Relaxed structures: InAs/Al0.75Ga0.25Sb on In0.75Al0.25As(001)

Each layer is strained to the substrate's lattice, and an alloy is one quasirandom cell.

Bulk Al0.75Ga0.25Sb, strained in its (001) plane (12 Al, 4 Ga and 16 Sb atoms), relaxed in r2SCAN+rVV10:
32
Lattice="8.4584 0 0 0 8.4584 0 0 0 12.6315" pbc="T T T"
Al 4.232 0.002 0.789
Al 8.455 0.002 0.785
Ga 4.232 4.226 0.785
Al 8.455 4.227 0.781
Sb 2.116 0.002 2.369
Sb 6.342 0 2.373
Sb 2.123 4.228 2.359
Sb 6.335 4.229 2.363
Al 2.122 2.117 3.951
Al 6.337 2.117 3.952
Al 2.121 6.342 3.952
Al 6.337 6.342 3.953
Sb 0 2.116 5.523
Sb 4.229 2.115 5.546
Sb 4.231 6.344 5.55
Sb 8.457 6.342 5.527
Ga 4.232 0.003 7.112
Al 8.457 0.003 7.107
Ga 4.232 4.226 7.112
Al 8.457 4.226 7.106
Sb 2.124 0 8.678
Sb 6.335 0.006 8.688
Sb 2.121 4.23 8.674
Sb 6.337 4.223 8.684
Al 2.122 2.118 10.255
Ga 6.335 2.118 10.258
Al 2.122 6.341 10.258
Al 6.335 6.341 10.262
Sb 4.235 2.12 11.841
Sb 8.452 2.115 11.824
Sb 0 6.344 11.834
Sb 4.229 6.337 11.851

A superlattice of the two layers (19 Al, 24 As, 5 Ga, 24 In and 24 Sb atoms), relaxed in r2SCAN:
96
Lattice="8.4584 0 0 0 8.4584 0 0 0 37.5519" pbc="T T T"
In 0 0 0.77
In 4.229 0 0.776
In 0 4.229 0.774
In 4.229 4.229 0.776
As 2.113 0 2.326
As 6.345 0 2.325
As 2.114 4.229 2.327
As 6.344 4.229 2.327
In 2.114 2.114 3.881
In 6.344 2.114 3.881
In 2.114 6.344 3.881
In 6.344 6.344 3.88
As 0 2.115 5.433
As 4.229 2.115 5.432
As 0 6.344 5.433
As 4.229 6.344 5.432
In 0 0 6.985
In 4.229 0 6.984
In 0 4.229 6.985
In 4.229 4.229 6.984
As 2.115 0 8.536
As 6.343 0 8.536
As 2.115 4.229 8.536
As 6.343 4.229 8.536
In 2.115 2.115 10.088
In 6.344 2.115 10.088
In 2.115 6.344 10.088
In 6.344 6.344 10.088
As 0 2.115 11.64
As 4.229 2.115 11.64
As 0 6.344 11.64
As 4.229 6.344 11.641
In 0 0 13.193
In 4.229 0 13.193
In 0 4.229 13.192
In 4.229 4.229 13.192
As 2.115 0 14.746
As 6.343 0 14.745
As 2.114 4.229 14.744
As 6.344 4.229 14.744
In 2.115 2.116 16.295
In 6.343 2.116 16.295
In 2.115 6.342 16.296
In 6.343 6.342 16.296
As 0 2.114 17.868
As 4.229 2.117 17.866
As 0 6.344 17.867
As 4.229 6.341 17.866
Al 0 0 19.192
Al 4.229 0 19.191
Al 0 4.229 19.188
Ga 4.23 4.228 19.21
Sb 6.341 -0.001 20.772
Sb 2.115 4.23 20.771
Sb 6.344 4.23 20.77
Sb 2.117 8.457 20.772
Al 2.122 2.114 22.349
Al 6.338 2.114 22.35
Al 2.121 6.344 22.354
Al 6.337 6.344 22.351
Sb 0 2.116 23.92
Sb 4.23 2.114 23.942
Sb 4.232 6.344 23.948
Sb 8.456 6.343 23.926
Ga 4.233 0.003 25.509
Al 8.457 0.003 25.504
Ga 4.233 4.226 25.508
Al 8.457 4.226 25.502
Sb 2.123 0 27.075
Sb 6.337 0.005 27.085
Sb 2.121 4.23 27.07
Sb 6.339 4.224 27.081
Al 2.122 2.118 28.65
Ga 6.334 2.118 28.654
Al 2.123 6.341 28.655
Al 6.335 6.341 28.66
Sb 4.234 2.118 30.237
Sb 8.452 2.114 30.218
Sb 0.001 6.345 30.228
Sb 4.228 6.338 30.248
Al 4.233 0.002 31.817
Al 8.455 0.003 31.808
Ga 4.232 4.224 31.811
Al 8.455 4.227 31.804
Sb 2.113 0.003 33.391
Sb 6.345 0 33.396
Sb 2.12 4.226 33.38
Sb 6.339 4.229 33.385
Al 2.118 2.117 34.973
Al 6.341 2.117 34.974
Al 2.117 6.341 34.969
Al 6.341 6.341 34.973
Sb 0.001 2.118 36.534
Sb 4.229 2.115 36.54
Sb 0.001 6.341 36.532
Sb 4.228 6.344 36.539
